Relaxed crystal structures

InPF6 (R-3m), relaxed in r2SCAN:
{"group": "R-3m", "cell": {"a": 5.368, "c": 14.434}, "sites": [["In", "3a", 0, 0, 0], ["P", "3b", 0, 0, 0.5], ["F", "18h", 0.1422, 0.8578, 0.4353]]}

In12(NF6)(PF6)11 (P-3m1), relaxed in r2SCAN:
{"group": "P-3m1", "cell": {"a": 10.71, "c": 14.39}, "sites": [["In", "1a", 0, 0, 0], ["In", "2d", "1/3", "2/3", 0.3316], ["In", "3e", 0.5, 0, 0], ["In", "6i", 0.1633, 0.8367, 0.6624], ["P", "2d", "1/3", "2/3", 0.832], ["P", "3f", 0.5, 0, 0.5], ["P", "6i", 0.1665, 0.8335, 0.1673], ["N", "1b", 0, 0, 0.5], ["F", "6i", 0.0694, 0.9306, 0.4368], ["F", "6i", 0.0952, 0.9048, 0.2326], ["F", "6i", 0.2377, 0.7623, 0.1024], ["F", "6i", 0.2621, 0.7379, 0.8973], ["F", "6i", 0.4046, 0.5954, 0.7675], ["F", "6i", 0.4289, 0.5711, 0.5649], ["F", "12j", 0.0238, 0.2613, 0.1027], ["F", "12j", 0.0716, 0.4287, 0.4352], ["F", "12j", 0.0952, 0.4042, 0.2322]]}

In12V(PF6)11F6 (P-3m1), relaxed in r2SCAN:
{"group": "P-3m1", "cell": {"a": 10.709, "c": 14.474}, "sites": [["In", "1a", 0, 0, 0], ["In", "2d", "1/3", "2/3", 0.3339], ["In", "3e", 0.5, 0, 0], ["In", "6i", 0.164, 0.836, 0.6658], ["V", "1b", 0, 0, 0.5], ["P", "2d", "1/3", "2/3", 0.8323], ["P", "3f", 0.5, 0, 0.5], ["P", "6i", 0.1663, 0.8337, 0.1662], ["F", "6i", 0.0784, 0.9216, 0.4282], ["F", "6i", 0.0937, 0.9063, 0.2283], ["F", "6i", 0.2388, 0.7612, 0.1041], ["F", "6i", 0.262, 0.738, 0.897], ["F", "6i", 0.4046, 0.5954, 0.7679], ["F", "6i", 0.4288, 0.5712, 0.5645], ["F", "12j", 0.025, 0.2638, 0.1007], ["F", "12j", 0.0714, 0.4288, 0.4355], ["F", "12j", 0.0937, 0.4012, 0.232]]}

AgIn11(PF6)12 (P-3m1), relaxed in r2SCAN:
{"group": "P-3m1", "cell": {"a": 10.676, "c": 14.365}, "sites": [["Ag", "1a", 0, 0, 0], ["In", "2d", "1/3", "2/3", 0.3297], ["In", "3e", 0.5, 0, 0], ["In", "6i", 0.166, 0.834, 0.6678], ["P", "1b", 0, 0, 0.5], ["P", "2d", "1/3", "2/3", 0.8288], ["P", "3f", 0.5, 0, 0.5], ["P", "6i", 0.1613, 0.8387, 0.1604], ["F", "6i", 0.0715, 0.9285, 0.4351], ["F", "6i", 0.094, 0.906, 0.2323], ["F", "6i", 0.2296, 0.7704, 0.0891], ["F", "6i", 0.2618, 0.7382, 0.8935], ["F", "6i", 0.4048, 0.5952, 0.7637], ["F", "6i", 0.4273, 0.5727, 0.5623], ["F", "12j", 0.0155, 0.2442, 0.0987], ["F", "12j", 0.069, 0.4272, 0.4337], ["F", "12j", 0.0935, 0.4017, 0.2217]]}

In12Sb(PF6)11F6 (P-3m1), relaxed in r2SCAN:
{"group": "P-3m1", "cell": {"a": 10.768, "c": 14.527}, "sites": [["In", "1a", 0, 0, 0], ["In", "2d", "1/3", "2/3", 0.3352], ["In", "3e", 0.5, 0, 0], ["In", "6i", 0.1686, 0.8314, 0.6706], ["Sb", "1b", 0, 0, 0.5], ["P", "2d", "1/3", "2/3", 0.835], ["P", "3f", 0.5, 0, 0.5], ["P", "6i", 0.1667, 0.8333, 0.1654], ["F", "6i", 0.0826, 0.9174, 0.4241], ["F", "6i", 0.0943, 0.9057, 0.2264], ["F", "6i", 0.239, 0.761, 0.1039], ["F", "6i", 0.2624, 0.7376, 0.899], ["F", "6i", 0.4042, 0.5958, 0.7705], ["F", "6i", 0.4293, 0.5707, 0.5649], ["F", "12j", 0.0263, 0.2656, 0.0997], ["F", "12j", 0.0714, 0.4295, 0.436], ["F", "12j", 0.0942, 0.4012, 0.231]]}

In12Ta(PF6)11F6 (P-3m1), relaxed in r2SCAN:
{"group": "P-3m1", "cell": {"a": 10.764, "c": 14.544}, "sites": [["In", "1a", 0, 0, 0], ["In", "2d", "1/3", "2/3", 0.3357], ["In", "3e", 0.5, 0, 0], ["In", "6i", 0.1687, 0.8313, 0.6713], ["Ta", "1b", 0, 0, 0.5], ["P", "2d", "1/3", "2/3", 0.8352], ["P", "3f", 0.5, 0, 0.5], ["P", "6i", 0.1666, 0.8334, 0.1653], ["F", "6i", 0.0831, 0.9169, 0.4237], ["F", "6i", 0.094, 0.906, 0.2258], ["F", "6i", 0.2391, 0.7609, 0.1042], ["F", "6i", 0.2624, 0.7376, 0.8991], ["F", "6i", 0.4043, 0.5957, 0.7707], ["F", "6i", 0.4295, 0.5705, 0.5653], ["F", "12j", 0.0264, 0.2658, 0.0994], ["F", "12j", 0.0719, 0.4297, 0.4363], ["F", "12j", 0.0939, 0.4008, 0.231]]}

In12(PClF5)(PF6)11 (Cm), relaxed in r2SCAN:
{"group": "Cm", "cell": {"a": 18.741, "b": 10.838, "c": 14.402, "beta": 91.91}, "sites": [["In", "2a", 0, 0, 0], ["In", "2a", 0.1593, 0, 0.6711], ["In", "2a", 0.326, 0, 0.3399], ["In", "2a", 0.4992, 0, 0.0037], ["In", "2a", 0.6592, 0, 0.6714], ["In", "2a", 0.8319, 0, 0.3451], ["In", "4b", 0.0778, 0.2472, 0.3355], ["In", "4b", 0.2521, 0.2456, 0.996], ["In", "4b", 0.4098, 0.2503, 0.6725], ["P", "2a", 0.1669, 0, 0.1647], ["P", "2a", 0.3301, 0, 0.8347], ["P", "2a", 0.4954, 0, 0.5076], ["P", "2a", 0.6745, 0, 0.1638], ["P", "2a", 0.8292, 0, 0.834], ["P", "2a", 0.993, 0, 0.5078], ["P", "4b", 0.0792, 0.2498, 0.8371], ["P", "4b", 0.243, 0.2478, 0.5059], ["P", "4b", 0.4114, 0.256, 0.166], ["Cl", "2a", 0.5677, 0, 0.2223], ["F", "2a", 0.0712, 0, 0.464], ["F", "2a", 0.0884, 0, 0.2083], ["F", "2a", 0.2452, 0, 0.1211], ["F", "2a", 0.2798, 0, 0.9248], ["F", "2a", 0.3801, 0, 0.7451], ["F", "2a", 0.415, 0, 0.5448], ["F", "2a", 0.5758, 0, 0.4707], ["F", "2a", 0.7518, 0, 0.1208], ["F", "2a", 0.7805, 0, 0.9249], ["F", "2a", 0.8779, 0, 0.7429], ["F", "2a", 0.9146, 0, 0.5512], ["F", "4b", 0.0178, 0.3944, 0.583], ["F", "4b", 0.0187, 0.1057, 0.5811], ["F", "4b", 0.0282, 0.1441, 0.7914], ["F", "4b", 0.0282, 0.3554, 0.7917], ["F", "4b", 0.0318, 0.2494, 0.9295], ["F", "4b", 0.1266, 0.2498, 0.7449], ["F", "4b", 0.1302, 0.1437, 0.8825], ["F", "4b", 0.1303, 0.3551, 0.8829], ["F", "4b", 0.1411, 0.1057, 0.0914], ["F", "4b", 0.1467, 0.3949, 0.0917], ["F", "4b", 0.1654, 0.2467, 0.5513], ["F", "4b", 0.1926, 0.1056, 0.238], ["F", "4b", 0.1977, 0.3948, 0.2376], ["F", "4b", 0.2153, 0.3505, 0.4316], ["F", "4b", 0.2175, 0.1393, 0.4349], ["F", "4b", 0.269, 0.3561, 0.5768], ["F", "4b", 0.2709, 0.1448, 0.5802], ["F", "4b", 0.2788, 0.3943, 0.7871], ["F", "4b", 0.2802, 0.1057, 0.7871], ["F", "4b", 0.3209, 0.2485, 0.4601], ["F", "4b", 0.3302, 0.2587, 0.1997], ["F", "4b", 0.3796, 0.1057, 0.883], ["F", "4b", 0.3796, 0.3943, 0.8806], ["F", "4b", 0.3905, 0.354, 0.0844], ["F", "4b", 0.3913, 0.1431, 0.0958], ["F", "4b", 0.4321, 0.1581, 0.2474], ["F", "4b", 0.432, 0.3684, 0.2359], ["F", "4b", 0.4669, 0.3944, 0.4345], ["F", "4b", 0.4731, 0.1057, 0.4327], ["F", "4b", 0.4927, 0.2534, 0.1319]]}

LiIn11(PF6)12 (P-3m1), relaxed in r2SCAN:
{"group": "P-3m1", "cell": {"a": 10.681, "c": 14.375}, "sites": [["Li", "1a", 0, 0, 0], ["In", "2d", "1/3", "2/3", 0.3301], ["In", "3e", 0.5, 0, 0], ["In", "6i", 0.1661, 0.8339, 0.6676], ["P", "1b", 0, 0, 0.5], ["P", "2d", "1/3", "2/3", 0.8291], ["P", "3f", 0.5, 0, 0.5], ["P", "6i", 0.1618, 0.8382, 0.161], ["F", "6i", 0.0715, 0.9285, 0.4351], ["F", "6i", 0.0945, 0.9055, 0.2329], ["F", "6i", 0.23, 0.77, 0.0897], ["F", "6i", 0.2618, 0.7382, 0.8938], ["F", "6i", 0.4048, 0.5952, 0.764], ["F", "6i", 0.4274, 0.5726, 0.5624], ["F", "12j", 0.016, 0.2451, 0.0994], ["F", "12j", 0.0691, 0.4273, 0.4338], ["F", "12j", 0.094, 0.4026, 0.2223]]}

TlIn11(PF6)12 (P-3m1), relaxed in r2SCAN:
{"group": "P-3m1", "cell": {"a": 10.733, "c": 14.434}, "sites": [["Tl", "1a", 0, 0, 0], ["In", "2d", "1/3", "2/3", 0.3332], ["In", "3e", 0.5, 0, 0], ["In", "6i", 0.1667, 0.8333, 0.6667], ["P", "1b", 0, 0, 0.5], ["P", "2d", "1/3", "2/3", 0.8333], ["P", "3f", 0.5, 0, 0.5], ["P", "6i", 0.1666, 0.8334, 0.1666], ["F", "6i", 0.0711, 0.9289, 0.4353], ["F", "6i", 0.0954, 0.9046, 0.2312], ["F", "6i", 0.2377, 0.7623, 0.102], ["F", "6i", 0.2622, 0.7378, 0.898], ["F", "6i", 0.4045, 0.5955, 0.7687], ["F", "6i", 0.4289, 0.5711, 0.5647], ["F", "12j", 0.0243, 0.2621, 0.1019], ["F", "12j", 0.0712, 0.4289, 0.4353], ["F", "12j", 0.0954, 0.4042, 0.2313]]}

RbIn11(PF6)12 (P-3m1), relaxed in r2SCAN:
{"group": "P-3m1", "cell": {"a": 10.729, "c": 14.434}, "sites": [["Rb", "1a", 0, 0, 0], ["In", "2d", "1/3", "2/3", 0.3329], ["In", "3e", 0.5, 0, 0], ["In", "6i", 0.1667, 0.8333, 0.6666], ["P", "1b", 0, 0, 0.5], ["P", "2d", "1/3", "2/3", 0.8331], ["P", "3f", 0.5, 0, 0.5], ["P", "6i", 0.1663, 0.8337, 0.1663], ["F", "6i", 0.0712, 0.9288, 0.4353], ["F", "6i", 0.0954, 0.9046, 0.2314], ["F", "6i", 0.2373, 0.7627, 0.1013], ["F", "6i", 0.2622, 0.7378, 0.8978], ["F", "6i", 0.4045, 0.5955, 0.7684], ["F", "6i", 0.4288, 0.5712, 0.5645], ["F", "12j", 0.0239, 0.261, 0.1019], ["F", "12j", 0.071, 0.4288, 0.4353], ["F", "12j", 0.0954, 0.4043, 0.2308]]}
